Relaxed point defects in Ga4In2S5Se (Cc)

Each is one defect in a periodic cell, named by the atoms that it adds and removes. Nearby atoms may have rearranged, and its site needn't be the most stable one. Unless it was free, the lattice is the bulk crystal's, which may come from another functional.

Ga in place of one Se atom (Ga25In12S30Se5, charge +2, atomic moments summing to 0.6 μB), relaxed in r2SCAN+rVV10:
72
Lattice="11.097 0 -0.0008 5.5485 9.6264 -0.0004 -0.0235 0 15.9709" pbc="T T T"
Ga 5.545 1.002 0.176
Se 11.176 4.206 1.445
Se 5.651 7.418 1.484
S 1.829 1.08 1.641
S 9.174 1.2 1.629
S 7.258 4.201 1.619
S 3.761 4.36 1.639
S 12.798 7.523 1.646
S 9.342 7.711 1.62
Ga 12.985 5.347 2.597
Ga 7.44 8.614 2.622
Ga 11.107 2.129 2.733
In 9.229 5.377 2.747
In 3.914 2.075 2.81
Ga 7.432 2.213 2.772
Ga 5.547 5.334 2.77
In 14.792 8.586 2.807
Ga 11.094 8.358 2.97
Ga 11.106 2.135 5.219
Ga 5.559 5.364 5.246
In 12.963 5.352 5.206
In 7.413 8.558 5.221
In 7.419 2.141 5.388
Ga 9.251 5.373 5.365
Ga 11.123 8.56 5.449
Ga 14.819 8.558 5.405
Ga 3.741 2.135 5.452
S 11.01 4.199 6.322
S 9.414 1.018 6.413
S 1.833 1.203 6.354
S 3.827 4.246 6.374
S 7.381 4.444 6.391
S 5.484 7.41 6.379
S 9.351 7.439 6.429
S 12.967 7.58 6.431
S 5.476 0.994 6.491
Se 11.121 2.231 9.529
Se 5.574 5.44 9.523
Se 11.13 8.592 9.474
S 3.649 2.05 9.576
S 7.271 2.2 9.56
S 9.244 5.232 9.649
S 12.782 5.379 9.642
S 14.791 8.436 9.642
S 7.228 8.601 9.63
Ga 1.839 1.047 10.619
Ga 5.5 1.122 10.58
Ga 7.388 4.253 10.61
Ga 12.946 7.455 10.624
In 9.157 1.053 10.795
In 3.619 4.258 10.804
Ga 11.049 4.324 10.803
Ga 5.503 7.537 10.797
In 9.158 7.474 10.792
Ga 5.497 1.095 13.024
In 1.772 1.036 13.229
In 7.348 4.315 13.219
In 12.958 7.446 13.23
Ga 11.041 4.295 13.284
Ga 5.497 7.506 13.286
Ga 9.208 1.028 13.401
Ga 3.641 4.316 13.41
Ga 9.134 7.47 13.392
S 7.264 1.987 14.343
S 3.825 2.139 14.345
S 10.958 8.706 14.269
S 10.944 2.22 14.382
S 12.874 5.222 14.443
S 5.411 5.44 14.392
S 9.301 5.395 14.427
S 7.32 8.442 14.44
S 14.858 8.588 14.444

Ga in place of one Se atom (Ga25In12S30Se5, charge -2, atomic moments summing to 0.5 μB), relaxed in r2SCAN+rVV10:
72
Lattice="11.097 0 -0.0008 5.5485 9.6264 -0.0004 -0.0235 0 15.9709" pbc="T T T"
Ga 5.736 0.933 1.36
S 1.746 1.035 1.619
S 9.422 1.209 1.592
Se 11.224 4.198 1.586
S 3.757 4.412 1.625
S 7.363 4.394 1.584
Se 5.61 7.427 1.569
S 12.877 7.394 1.617
S 9.251 7.535 1.588
Ga 7.444 2.188 2.36
Ga 13.074 5.373 2.646
Ga 7.475 8.589 2.597
In 3.855 2.068 2.657
Ga 11.094 8.587 2.654
Ga 11.172 2.077 2.803
Ga 5.571 5.292 2.764
In 14.705 8.643 2.784
In 9.261 5.398 2.868
In 7.433 2.164 5.026
In 13.006 5.36 5.238
Ga 11.087 8.484 5.162
In 7.448 8.58 5.21
Ga 11.117 2.106 5.279
Ga 3.647 2.18 5.271
Ga 5.561 5.318 5.255
Ga 14.76 8.599 5.384
Ga 9.231 5.371 5.457
S 5.478 0.988 6.215
S 5.462 7.424 6.305
S 9.344 1.048 6.402
S 1.829 1.178 6.433
S 3.847 4.234 6.436
S 11.035 4.2 6.366
S 7.365 4.38 6.41
S 12.923 7.616 6.415
S 9.348 7.451 6.466
Se 11.113 2.219 9.497
Se 5.571 5.434 9.484
Se 11.113 8.644 9.497
S 3.679 2.014 9.628
S 7.219 2.181 9.624
S 9.23 5.222 9.62
S 12.769 5.391 9.614
S 14.77 8.433 9.619
S 7.218 8.6 9.607
Ga 1.825 1.04 10.625
Ga 7.375 4.258 10.625
Ga 12.919 7.463 10.628
In 9.152 1.046 10.796
Ga 5.49 1.11 10.781
In 3.61 4.264 10.783
Ga 11.04 4.317 10.765
Ga 5.489 7.529 10.766
In 9.145 7.465 10.788
In 1.798 1.065 13.231
In 7.355 4.266 13.228
Ga 11.041 4.293 13.244
Ga 5.489 7.5 13.248
In 12.878 7.488 13.238
Ga 5.492 1.086 13.272
Ga 9.168 1.072 13.398
Ga 3.629 4.273 13.386
Ga 9.185 7.488 13.39
S 5.398 5.438 14.349
S 7.311 2.02 14.428
S 3.756 2.18 14.408
S 10.945 2.235 14.351
S 12.865 5.226 14.391
S 9.312 5.386 14.386
S 7.315 8.435 14.39
S 14.851 8.595 14.391
S 10.939 8.662 14.396

Ga in place of one S atom (Ga25In12S29Se6, charge +1), relaxed in r2SCAN+rVV10:
72
Lattice="11.097 0 -0.0008 5.5485 9.6264 -0.0004 -0.0235 0 15.9709" pbc="T T T"
Ga 3.595 6.168 0.194
Se 5.638 1.057 1.563
S 9.345 1.212 1.611
Se 11.332 4.233 1.558
S 9.327 7.636 1.616
S 1.869 1.142 1.689
S 7.266 4.275 1.692
Se 5.656 7.339 1.687
S 12.886 7.446 1.79
Ga 7.502 2.167 2.644
Ga 13.231 5.266 2.732
Ga 7.577 8.673 2.682
Ga 11.159 2.12 2.793
In 3.761 2.568 2.791
In 9.282 5.406 2.803
Ga 11.066 8.598 2.84
Ga 5.482 5.18 2.929
In 14.811 8.677 2.903
In 7.48 2.152 5.249
Ga 11.135 2.139 5.272
In 13.063 5.356 5.343
In 7.473 8.589 5.276
Ga 11.113 8.576 5.308
Ga 3.742 2.23 5.414
Ga 5.571 5.323 5.408
Ga 9.288 5.385 5.404
Ga 14.834 8.622 5.482
S 5.501 1.031 6.367
S 1.875 1.232 6.392
S 11.056 4.214 6.36
S 7.444 4.403 6.431
S 5.517 7.439 6.397
S 9.404 7.452 6.448
S 12.95 7.643 6.42
S 9.42 1.072 6.477
S 3.869 4.247 6.58
Se 11.106 2.144 9.497
Se 5.582 5.37 9.483
Se 11.091 8.587 9.48
S 3.672 1.925 9.585
S 7.218 2.102 9.596
S 9.215 5.173 9.577
S 12.744 5.321 9.561
S 14.772 8.375 9.58
S 7.226 8.535 9.578
Ga 12.913 7.397 10.54
Ga 1.827 0.969 10.604
Ga 7.387 4.176 10.577
In 3.588 4.181 10.68
Ga 11.011 4.256 10.719
Ga 5.492 7.479 10.717
In 9.141 0.97 10.778
Ga 5.482 1.052 10.759
In 9.141 7.399 10.771
In 12.845 7.427 13.126
In 1.791 0.989 13.208
Ga 5.479 1.018 13.242
In 7.403 4.155 13.174
Ga 10.974 4.197 13.196
Ga 5.505 7.453 13.186
Ga 3.612 4.158 13.256
Ga 9.16 1 13.385
Ga 9.16 7.409 13.375
S 5.396 5.341 14.231
S 10.934 2.156 14.339
S 12.859 5.15 14.292
S 10.94 8.573 14.336
S 7.306 1.943 14.401
S 3.745 2.127 14.374
S 9.297 5.31 14.391
S 7.296 8.363 14.389
S 14.832 8.472 14.363

Ga in place of one S atom (Ga25In12S29Se6, charge +3), relaxed in r2SCAN+rVV10:
72
Lattice="11.097 0 -0.0008 5.5485 9.6264 -0.0004 -0.0235 0 15.9709" pbc="T T T"
Ga 3.684 4.167 0.161
Se 5.648 1.015 1.463
Se 11.233 4.198 1.456
Se 5.593 7.329 1.493
S 9.283 7.6 1.525
S 1.768 1.056 1.576
S 9.301 1.181 1.556
S 7.262 4.259 1.586
S 12.849 7.46 1.567
Ga 7.482 2.153 2.596
Ga 7.48 8.581 2.569
Ga 11.101 2.08 2.729
In 3.694 2.304 2.679
Ga 12.757 5.516 2.746
Ga 11.061 8.531 2.713
In 9.239 5.405 2.757
In 14.77 8.606 2.793
Ga 5.867 5.44 2.968
Ga 11.117 2.138 5.199
In 7.487 2.163 5.198
Ga 11.105 8.545 5.195
In 7.458 8.573 5.18
Ga 3.734 2.241 5.357
Ga 5.625 5.372 5.444
Ga 9.274 5.383 5.38
In 13.028 5.391 5.355
Ga 14.817 8.605 5.391
S 5.476 1.021 6.233
S 1.881 1.236 6.277
S 11.048 4.205 6.309
S 9.421 1.054 6.398
S 7.456 4.389 6.436
S 5.505 7.478 6.381
S 9.397 7.465 6.371
S 12.927 7.669 6.38
S 3.865 4.264 6.457
Se 5.644 5.456 9.489
S 3.701 1.942 9.606
Se 11.139 2.217 9.558
S 12.728 5.418 9.587
Se 11.128 8.637 9.557
S 7.244 2.172 9.678
S 9.249 5.221 9.713
S 14.786 8.427 9.705
S 7.227 8.578 9.696
In 3.613 4.249 10.534
Ga 1.849 1.031 10.656
Ga 7.39 4.245 10.667
Ga 12.928 7.447 10.661
Ga 5.51 1.109 10.813
Ga 11.071 4.312 10.817
Ga 5.498 7.506 10.83
In 9.177 1.05 10.855
In 9.171 7.47 10.86
Ga 3.647 4.268 13.099
In 1.751 1.017 13.269
Ga 5.565 1.053 13.306
In 7.393 4.228 13.281
Ga 11.031 4.242 13.315
Ga 5.469 7.518 13.331
In 12.901 7.512 13.284
Ga 9.186 1.056 13.459
Ga 9.183 7.473 13.452
S 10.955 2.21 14.443
S 3.757 2.266 14.356
S 13.001 5.154 14.408
S 5.312 5.339 14.379
S 10.948 8.645 14.439
S 7.334 2.009 14.487
S 9.331 5.369 14.465
S 7.308 8.408 14.475
S 14.847 8.587 14.486

Ga in place of one S atom (Ga25In12S29Se6, charge +5), loosely relaxed in r2SCAN+rVV10:
72
Lattice="11.097 0 -0.0008 5.5485 9.6264 -0.0004 -0.0235 0 15.9709" pbc="T T T"
Se 11.175 4.261 1.39
Se 5.65 7.343 1.411
S 1.778 1.042 1.512
S 9.276 1.195 1.474
S 9.306 7.589 1.549
Se 5.586 0.993 1.563
S 12.795 7.446 1.583
S 7.261 4.275 1.717
S 3.713 4.387 1.689
Ga 7.471 2.14 2.468
Ga 11.113 2.133 2.491
Ga 7.452 8.566 2.462
In 14.776 8.585 2.527
Ga 12.952 5.38 2.612
In 3.604 2.161 2.836
Ga 5.497 5.351 2.802
In 9.257 5.396 2.785
Ga 11.077 8.488 2.763
Ga 11.308 2.359 4.956
In 7.453 8.51 5.046
In 7.264 2.201 5.122
Ga 14.671 8.259 5.117
In 12.91 5.337 5.242
Ga 11.042 8.526 5.238
Ga 5.49 5.308 5.324
Ga 9.211 5.369 5.378
Ga 3.642 2.163 5.472
S 1.618 1.094 6.342
S 5.433 0.986 6.35
S 10.942 4.108 6.375
S 7.336 4.388 6.386
S 9.312 7.45 6.409
S 5.416 7.595 6.367
S 12.915 7.651 6.405
S 3.758 4.246 6.473
Ga 5.631 9.427 8.161
S 9.244 5.232 9.54
Se 5.592 5.501 9.481
Se 11.142 8.679 9.46
S 3.682 2.037 9.598
Se 11.111 2.111 9.558
S 7.254 2.201 9.58
S 12.805 5.395 9.565
S 14.893 8.557 9.699
S 7.232 8.652 9.74
Ga 12.924 7.469 10.538
Ga 7.393 4.278 10.594
Ga 11.046 4.402 10.716
Ga 1.92 1.136 10.759
Ga 5.512 1.161 10.757
In 3.646 4.281 10.782
In 9.291 7.407 10.787
Ga 5.513 7.468 10.915
In 9.078 1.155 10.953
Ga 5.504 1.138 13.244
In 7.342 4.288 13.201
Ga 11.049 4.296 13.234
In 12.961 7.523 13.179
In 1.835 1.097 13.348
Ga 3.675 4.287 13.38
Ga 5.514 7.495 13.373
Ga 9.2 7.503 13.403
Ga 9.164 1.111 13.524
S 12.879 5.268 14.296
S 9.319 5.394 14.341
S 10.996 8.665 14.275
S 7.295 2.073 14.443
S 3.794 2.217 14.429
S 10.967 2.275 14.378
S 5.422 5.428 14.401
S 7.362 8.447 14.42
S 14.857 8.609 14.429

Ga in place of one S atom (Ga25In12S29Se6, charge -1), relaxed in r2SCAN+rVV10:
72
Lattice="11.097 0 -0.0008 5.5485 9.6264 -0.0004 -0.0235 0 15.9709" pbc="T T T"
S 9.355 1.145 1.528
Se 11.188 4.173 1.523
S 12.911 7.419 1.522
S 3.778 4.316 1.646
S 7.307 4.265 1.555
Se 5.67 7.404 1.595
S 9.297 7.589 1.561
S 1.847 1.05 1.672
Se 5.694 0.966 1.725
Ga 13.041 5.359 2.565
Ga 11.134 2.043 2.747
Ga 7.623 2.221 2.658
Ga 7.527 8.59 2.662
Ga 5.58 5.257 2.786
In 9.209 5.382 2.79
Ga 11.159 8.349 2.787
In 14.752 8.598 2.802
In 3.718 2.161 3.068
Ga 11.048 2.081 5.226
In 12.925 5.377 5.151
In 7.509 2.201 5.257
Ga 5.532 5.314 5.275
Ga 11.097 8.357 5.266
In 7.514 8.6 5.282
Ga 9.174 5.343 5.389
Ga 14.744 8.573 5.405
Ga 3.578 2.252 5.754
Ga 5.458 0.953 6.016
S 10.986 4.181 6.277
S 5.48 7.432 6.282
S 9.399 0.994 6.449
S 12.949 7.53 6.43
S 1.673 1.199 6.487
S 3.725 4.415 6.484
S 7.346 4.449 6.451
S 9.366 7.339 6.481
Se 11.138 8.673 9.447
Se 11.128 2.242 9.487
Se 5.588 5.443 9.478
S 3.7 2.031 9.594
S 7.233 2.187 9.585
S 9.248 5.235 9.605
S 12.779 5.398 9.583
S 14.797 8.447 9.595
S 7.24 8.607 9.578
Ga 1.845 1.052 10.585
Ga 7.395 4.26 10.596
Ga 12.942 7.473 10.576
Ga 5.513 7.542 10.743
In 9.176 7.488 10.744
Ga 5.51 1.125 10.756
In 9.167 1.061 10.767
In 3.618 4.278 10.76
Ga 11.058 4.336 10.759
In 1.822 1.068 13.194
Ga 5.507 1.096 13.241
In 7.361 4.27 13.204
Ga 11.059 4.301 13.234
Ga 5.512 7.51 13.224
In 12.91 7.489 13.189
Ga 9.188 1.074 13.372
Ga 3.647 4.28 13.366
Ga 9.199 7.499 13.353
S 10.967 2.232 14.323
S 5.416 5.448 14.327
S 10.966 8.655 14.329
S 7.331 2.026 14.388
S 3.771 2.185 14.376
S 12.885 5.24 14.368
S 9.319 5.399 14.357
S 7.337 8.445 14.365
S 14.87 8.597 14.361

Ga in place of one S atom (Ga25In12S29Se6, charge -3), loosely relaxed in r2SCAN+rVV10:
72
Lattice="11.097 0 -0.0008 5.5485 9.6264 -0.0004 -0.0235 0 15.9709" pbc="T T T"
Se 11.249 4.118 1.502
S 12.949 7.38 1.537
S 9.348 1.129 1.621
S 7.343 4.155 1.635
S 3.826 4.26 1.648
Se 5.721 7.34 1.577
S 9.337 7.533 1.566
Se 5.718 0.93 1.67
S 1.88 0.998 1.664
Ga 13.089 5.309 2.566
Ga 7.56 8.538 2.656
Ga 11.186 2.009 2.758
Ga 7.567 2.114 2.81
Ga 5.615 5.21 2.799
In 9.27 5.317 2.771
Ga 11.193 8.349 2.797
In 14.814 8.532 2.805
In 3.769 2.092 3.083
In 13.009 5.301 5.148
Ga 11.151 2.03 5.223
Ga 5.585 5.257 5.279
In 7.558 8.535 5.269
Ga 11.146 8.5 5.265
In 7.428 2.015 5.449
Ga 9.234 5.266 5.353
Ga 14.83 8.505 5.403
Ga 3.796 2.078 5.753
S 11.052 4.128 6.264
S 5.549 7.368 6.293
S 9.522 0.923 6.43
S 7.406 4.406 6.432
S 9.426 7.271 6.393
S 13.012 7.471 6.358
S 1.775 1.133 6.45
S 3.802 4.317 6.454
Ga 5.557 0.815 6.68
Se 11.092 9.121 8.832
Se 11.063 2.237 9.512
Se 5.535 5.544 9.529
S 7.234 2.364 9.619
S 9.225 5.313 9.631
S 12.697 5.431 9.556
S 3.575 2.215 9.663
S 14.641 8.465 9.686
S 7.287 8.615 9.695
Ga 12.489 7.575 10.517
Ga 1.798 1.084 10.617
Ga 5.458 1.193 10.589
Ga 7.375 4.415 10.651
In 9.518 7.606 10.729
In 9.081 1.082 10.785
Ga 11.012 4.356 10.752
In 3.527 4.462 10.819
Ga 5.441 7.643 10.794
Ga 5.474 1.048 13.117
In 12.957 7.481 13.143
In 1.765 1.088 13.212
Ga 11.021 4.337 13.244
In 7.316 4.35 13.237
Ga 9.13 7.539 13.329
Ga 5.446 7.59 13.283
Ga 9.147 1.095 13.383
Ga 3.583 4.34 13.399
S 7.25 2.054 14.316
S 3.772 2.195 14.296
S 10.912 2.27 14.334
S 10.948 8.681 14.301
S 12.821 5.227 14.44
S 9.292 5.423 14.395
S 5.358 5.5 14.371
S 7.283 8.499 14.43
S 14.853 8.684 14.469

Ga in place of one S atom (Ga25In12S29Se6, charge +2, atomic moments summing to 0.6 μB), loosely relaxed in r2SCAN+rVV10:
72
Lattice="11.097 0 -0.0008 5.5485 9.6264 -0.0004 -0.0235 0 15.9709" pbc="T T T"
Ga 3.609 5.931 0.255
Se 5.629 1.085 1.525
Se 11.307 4.255 1.499
S 1.847 1.154 1.637
S 9.329 1.241 1.559
S 7.262 4.302 1.633
Se 5.63 7.37 1.613
S 9.311 7.655 1.551
S 12.88 7.502 1.673
Ga 7.497 2.194 2.603
Ga 13.177 5.34 2.638
Ga 7.561 8.683 2.62
Ga 11.139 2.141 2.74
In 3.736 2.496 2.777
In 9.282 5.441 2.759
Ga 11.066 8.601 2.761
In 14.787 8.705 2.848
Ga 5.635 5.291 2.948
In 7.495 2.182 5.208
Ga 11.124 2.164 5.217
In 7.468 8.598 5.224
Ga 11.111 8.576 5.239
In 13.054 5.404 5.274
Ga 3.738 2.248 5.442
Ga 5.591 5.365 5.433
Ga 9.282 5.41 5.366
Ga 14.826 8.645 5.431
S 5.507 1.039 6.303
S 1.864 1.248 6.341
S 11.068 4.245 6.295
S 9.425 1.093 6.435
S 7.454 4.42 6.419
S 5.511 7.482 6.38
S 9.403 7.478 6.403
S 12.942 7.667 6.379
S 3.853 4.287 6.519
Se 11.105 2.127 9.544
Se 5.591 5.352 9.51
Se 11.092 8.569 9.496
S 3.678 1.903 9.603
S 12.745 5.304 9.592
S 14.776 8.361 9.615
S 7.226 8.515 9.624
S 7.234 2.085 9.663
S 9.222 5.147 9.652
Ga 1.835 0.953 10.638
Ga 7.379 4.164 10.636
Ga 12.913 7.384 10.564
In 3.595 4.16 10.689
In 9.155 0.94 10.843
Ga 5.481 1.027 10.79
Ga 11.034 4.236 10.774
In 9.149 7.39 10.815
Ga 5.489 7.459 10.756
In 1.798 0.963 13.243
In 7.398 4.136 13.247
Ga 5.495 7.445 13.232
In 12.85 7.431 13.152
Ga 5.478 0.996 13.276
Ga 3.618 4.123 13.265
Ga 10.979 4.18 13.265
Ga 9.163 7.396 13.418
Ga 9.169 0.966 13.459
S 12.904 5.152 14.335
S 5.351 5.335 14.304
S 7.305 1.917 14.449
S 3.747 2.114 14.412
S 10.949 2.134 14.393
S 9.3 5.297 14.445
S 7.292 8.34 14.432
S 14.825 8.425 14.435
S 10.944 8.555 14.377

Ga in place of one S atom (Ga25In12S29Se6, charge -2, atomic moments summing to 0.5 μB), loosely relaxed in r2SCAN+rVV10:
72
Lattice="11.097 0 -0.0008 5.5485 9.6264 -0.0004 -0.0235 0 15.9709" pbc="T T T"
Se 11.254 4.098 1.515
S 9.373 1.095 1.615
S 7.353 4.146 1.641
Se 5.727 7.319 1.593
S 12.954 7.352 1.57
S 9.358 7.517 1.605
Se 5.733 0.895 1.709
S 1.907 0.975 1.702
S 3.836 4.229 1.676
Ga 13.097 5.276 2.586
Ga 7.568 8.511 2.682
Ga 11.198 1.982 2.767
Ga 7.601 2.099 2.801
Ga 5.624 5.188 2.818
In 9.276 5.293 2.796
Ga 11.21 8.327 2.848
In 14.822 8.511 2.821
In 3.798 2.066 3.133
Ga 11.15 2.007 5.234
In 13.002 5.267 5.167
Ga 5.592 5.237 5.3
Ga 11.158 8.434 5.336
In 7.566 8.513 5.294
In 7.433 1.993 5.435
Ga 9.235 5.236 5.384
Ga 14.835 8.485 5.418
Ga 3.808 2.063 5.821
S 11.051 4.098 6.291
S 5.553 7.347 6.311
S 9.522 0.905 6.443
S 9.42 7.237 6.442
S 13.033 7.432 6.4
S 1.774 1.114 6.47
S 3.801 4.3 6.479
S 7.405 4.37 6.452
Ga 5.58 0.771 6.691
Se 11.081 8.887 9.187
Se 11.071 2.314 9.464
Se 5.539 5.546 9.473
S 12.713 5.49 9.544
S 3.604 2.166 9.617
S 7.191 2.317 9.557
S 9.196 5.333 9.595
S 14.739 8.527 9.597
S 7.202 8.679 9.604
Ga 12.792 7.603 10.493
Ga 1.774 1.131 10.588
Ga 7.35 4.376 10.597
In 9.1 1.149 10.737
Ga 5.454 1.222 10.672
Ga 11.003 4.417 10.723
In 9.231 7.606 10.709
In 3.553 4.421 10.755
Ga 5.458 7.63 10.757
In 12.855 7.57 13.12
In 1.756 1.138 13.188
Ga 5.454 1.147 13.17
In 7.306 4.369 13.194
Ga 11.005 4.38 13.2
Ga 5.452 7.596 13.237
Ga 9.128 1.149 13.336
Ga 3.584 4.374 13.348
Ga 9.126 7.576 13.324
S 7.26 2.099 14.335
S 3.73 2.259 14.319
S 10.898 2.314 14.297
S 12.817 5.325 14.344
S 5.352 5.525 14.332
S 9.278 5.472 14.346
S 10.91 8.731 14.296
S 7.276 8.532 14.383
S 14.804 8.691 14.354

Se in place of one In atom (Ga24In11S30Se7, charge +1), relaxed in r2SCAN+rVV10:
72
Lattice="11.097 0 -0.0008 5.5485 9.6264 -0.0004 -0.0235 0 15.9709" pbc="T T T"
Se 11.316 4.116 1.46
Se 5.585 7.403 1.454
Se 5.479 1.095 1.601
S 9.175 1.186 1.575
S 7.363 4.303 1.601
S 9.274 7.536 1.59
S 12.802 7.549 1.579
S 1.594 0.745 1.73
S 3.935 4.627 1.744
Se 3.51 2.297 2.461
Ga 13.008 5.458 2.602
Ga 11.025 2.036 2.74
Ga 7.451 2.267 2.657
Ga 7.424 8.361 2.702
In 9.354 5.307 2.792
Ga 11.024 8.45 2.787
In 14.772 8.596 2.8
Ga 5.751 5.433 2.863
Ga 3.7 2.165 5.145
Ga 11.042 2.146 5.197
In 7.474 2.195 5.246
In 12.931 5.415 5.193
Ga 11.094 8.489 5.245
Ga 5.668 5.393 5.3
In 7.43 8.439 5.275
Ga 9.297 5.337 5.415
Ga 14.801 8.576 5.406
S 5.41 1.023 6.136
S 1.872 1.208 6.14
S 3.847 4.201 6.17
S 9.381 1.033 6.425
S 11.07 4.174 6.364
S 5.443 7.417 6.445
S 12.921 7.636 6.407
S 7.429 4.41 6.459
S 9.411 7.412 6.455
Se 11.147 2.208 9.496
Se 5.589 5.416 9.504
Se 11.144 8.642 9.493
S 3.701 2.012 9.604
S 7.245 2.169 9.599
S 9.257 5.219 9.622
S 12.799 5.384 9.598
S 14.798 8.432 9.621
S 7.254 8.589 9.598
Ga 1.862 1.031 10.616
Ga 7.407 4.237 10.613
Ga 12.949 7.452 10.613
In 9.174 1.048 10.789
Ga 5.51 1.114 10.763
In 3.621 4.245 10.788
Ga 11.073 4.312 10.762
Ga 5.52 7.528 10.759
In 9.184 7.464 10.786
In 1.823 1.046 13.219
Ga 5.5 1.085 13.249
In 7.373 4.255 13.217
Ga 11.065 4.286 13.247
Ga 5.516 7.495 13.24
In 12.915 7.474 13.217
Ga 9.188 1.059 13.39
Ga 3.645 4.268 13.386
Ga 9.197 7.476 13.386
S 10.969 2.216 14.345
S 5.423 5.427 14.336
S 7.324 2.007 14.408
S 3.768 2.175 14.406
S 12.888 5.227 14.398
S 9.329 5.375 14.389
S 7.338 8.424 14.394
S 10.966 8.647 14.353
S 14.875 8.585 14.384

Se in place of one In atom (Ga24In11S30Se7, charge -1), loosely relaxed in r2SCAN+rVV10:
72
Lattice="11.097 0 -0.0008 5.5485 9.6264 -0.0004 -0.0235 0 15.9709" pbc="T T T"
Se 5.495 0.885 1.355
Se 11.18 4.161 1.576
S 3.772 4.395 1.632
Se 5.625 7.381 1.563
S 12.909 7.415 1.577
S 9.234 7.504 1.617
S 1.648 1.025 1.653
S 9.219 1.171 1.685
S 7.293 4.208 1.685
Ga 7.255 2.044 2.468
Ga 13.023 5.353 2.641
Ga 11.109 8.414 2.644
In 3.632 2.148 2.748
Ga 7.439 8.565 2.657
Ga 11.04 2.085 2.895
Ga 5.577 5.292 2.87
In 9.228 5.321 2.926
In 14.775 8.572 2.907
Se 6.95 2.348 4.831
Ga 11.182 8.456 5.093
In 13.063 5.345 5.246
Ga 3.648 2.165 5.319
In 7.417 8.558 5.265
Ga 11.017 2.082 5.392
Ga 5.717 5.315 5.35
Ga 9.249 5.389 5.533
Ga 14.833 8.716 5.509
S 5.588 0.997 5.969
S 1.878 1.194 6.404
S 3.91 4.186 6.396
S 11.095 4.232 6.366
S 5.459 7.429 6.356
S 9.479 7.571 6.368
S 12.943 7.624 6.353
S 9.512 0.995 6.641
S 7.47 4.793 6.703
Se 11.162 2.239 9.486
Se 5.585 5.437 9.493
Se 11.153 8.644 9.487
S 3.715 2.02 9.615
S 7.243 2.182 9.584
S 9.279 5.23 9.622
S 12.809 5.39 9.6
S 14.808 8.425 9.611
S 7.258 8.592 9.586
Ga 1.86 1.034 10.595
Ga 7.411 4.253 10.579
Ga 12.962 7.455 10.608
In 9.184 1.057 10.739
Ga 5.528 1.116 10.759
In 3.634 4.263 10.786
Ga 11.085 4.325 10.769
Ga 5.528 7.535 10.758
In 9.184 7.474 10.771
In 1.819 1.052 13.198
Ga 5.523 1.089 13.237
In 7.377 4.266 13.184
Ga 11.077 4.29 13.245
Ga 5.522 7.503 13.239
In 12.932 7.463 13.209
Ga 9.203 1.065 13.343
Ga 3.647 4.274 13.382
Ga 9.196 7.475 13.37
S 10.969 2.22 14.333
S 5.431 5.431 14.329
S 10.975 8.638 14.314
S 7.353 2.022 14.374
S 3.776 2.171 14.371
S 12.893 5.225 14.407
S 9.329 5.376 14.372
S 7.345 8.435 14.388
S 14.882 8.601 14.369

Se in place of one In atom (Ga24In11S30Se7, charge -3), loosely relaxed in r2SCAN+rVV10:
72
Lattice="11.097 0 -0.0008 5.5485 9.6264 -0.0004 -0.0235 0 15.9709" pbc="T T T"
Se 5.525 0.92 1.289
S 7.277 4.411 1.326
S 9.344 1.147 1.421
Se 11.141 4.211 1.646
Se 5.586 7.46 1.607
S 1.75 1.077 1.743
S 3.742 4.365 1.734
S 12.847 7.48 1.72
S 9.275 7.578 1.756
Ga 7.419 2.226 2.159
Ga 12.999 5.385 2.713
Ga 7.433 8.603 2.718
Ga 11.012 2.056 2.845
Ga 5.64 5.279 2.805
Ga 11.094 8.608 2.838
In 3.819 2.106 2.937
In 9.065 5.272 2.943
In 14.729 8.725 2.93
Se 7.29 2.379 4.384
Ga 10.911 2.044 5.345
Ga 5.76 5.149 5.3
In 12.991 5.357 5.292
In 7.39 8.554 5.324
Ga 11.116 8.739 5.339
Ga 3.8 2.035 5.532
Ga 9.117 5.324 5.541
Ga 14.797 8.715 5.538
S 11.005 4.191 6.329
S 5.421 7.359 6.302
S 1.783 1.219 6.382
S 3.865 4.206 6.378
S 9.41 7.471 6.382
S 12.913 7.627 6.394
S 5.322 0.893 6.685
S 9.487 0.965 6.716
S 7.392 4.681 6.792
Se 11.153 2.235 9.46
Se 5.576 5.431 9.468
Se 11.149 8.621 9.468
S 3.689 2.033 9.617
S 7.239 2.179 9.569
S 9.275 5.212 9.606
S 12.8 5.381 9.581
S 14.794 8.422 9.602
S 7.245 8.591 9.562
Ga 1.843 1.033 10.58
Ga 7.398 4.252 10.564
Ga 12.948 7.444 10.598
Ga 5.515 1.105 10.713
In 9.18 1.057 10.712
Ga 5.519 7.526 10.732
In 9.176 7.463 10.732
In 3.629 4.274 10.773
Ga 11.088 4.313 10.756
In 1.812 1.043 13.185
Ga 5.506 1.068 13.191
In 7.36 4.278 13.174
Ga 11.078 4.295 13.232
Ga 5.519 7.506 13.214
In 12.925 7.451 13.196
Ga 9.207 1.065 13.319
Ga 9.188 7.478 13.33
Ga 3.633 4.283 13.365
S 7.336 2.013 14.321
S 3.774 2.17 14.333
S 10.968 2.224 14.316
S 5.412 5.444 14.315
S 9.326 5.384 14.343
S 10.966 8.628 14.292
S 14.875 8.599 14.343
S 12.886 5.222 14.413
S 7.343 8.426 14.377
